Crystal record: CrCu3Te2Se2 (Cmm2)

This crystal was modelled from CrCu3Se4 (P-43m; itself a constructed crystal) by replacing 50% of the Se by Te in an ordered pattern.

Method
We optimised the atoms and lattice with plane-wave r2SCAN in our DFT code, keeping the symmetry. For comparison we relaxed it with the hybrid HSE06 (our DFT code) and PBEsol (our DFT code).

Computing times, on virtual CPUs of a shared AMD EPYC server
Method | k-points | One run
r2SCAN (our DFT code) | 7×7×7 | 2.9 min on 2 CPUs
PBEsol (our DFT code) | 7×7×7 | 3.1 min on 1 CPU
r2SCAN (our DFT code, second run) | 7×7×7 | 1.7 min on 2 CPUs
MS-B86bl (VASP) | 7×7×7 | not given
HSE06 (our DFT code) | 6×6×6 | 1.8 min on 16 CPUs
HISS (our DFT code) | 6×6×6 | 1.7 min on 16 CPUs
PBEsol+DMFT (w2dynamics) | 6×6×6 | not given
One run is the wall time to compute the 8-atom cell from scratch, at fixed geometry with those k-points, plus any analysis of its bands, orbitals and charges, which differs between methods. DMFT's k-points and times are for primitive cells, which can have fewer atoms, and one run covers its bands and all the iterations of its loop.

r2SCAN tends to overstate a metal's moments. HSE06 tends to make a metal's bands too wide and its moments too large, so a GGA is often nearer to measurement. Bulk CrCu3Te2Se2 was computed with parallel spins. At its relaxed geometry under PBEsol, the lower of two antiparallel starts ends about 35 meV per magnetic atom higher, and no other order was tried. That test may not hold for r2SCAN, which finds much larger moments.

Structure
data_CrCu3Te2Se2
_symmetry_space_group_name_H-M 'Cmm2'
_symmetry_Int_Tables_number 35
_cell_length_a 8.047
_cell_length_b 8.278
_cell_length_c 5.758
_cell_angle_alpha 90
_cell_angle_beta 90
_cell_angle_gamma 90
loop_
_atom_site_label
_atom_site_fract_x
_atom_site_fract_y
_atom_site_fract_z
Cr1 0 0.5 0.4952
Cu1 0 0.5 0.0073
Cu2 0.25 0.25 0.4872
Te1 0.2406 0 0.7511
Se1 0 0.2686 0.2605

Properties
Property | Method and value
Formation energy (eV/atom) | r2SCAN gives −0.261, HSE06 gives −0.236, PBEsol gives −0.161
Spin moment per atom (μB) | r2SCAN gives 0.13, HSE06 gives 0.13, PBEsol gives 0.13
Volume per atom (Å³) | r2SCAN gives 23.97, HSE06 gives 24.99, PBEsol gives 22.72
Bulk modulus (GPa) | PBEsol gives 36

It has no band gap in r2SCAN. It has none in HSE06 or HISS either. Dynamical mean-field theory (PBEsol+DMFT in w2dynamics; U = 4.5 eV and J = 0.7 eV on Cr d; a static U of 3 eV on Se p and 2 eV on Te p) describes the paramagnet at 600 K. Such results depend on U and J, and some true Mott insulators stay metals. The paramagnet is a metal whose quasiparticles are damped, so its mass enhancement is rough. It has a mass enhancement of 2.7 and unscreened d moments of up to 1.7 μB.

Stability
At 0 K, r2SCAN finds no imaginary vibration at the zone centre.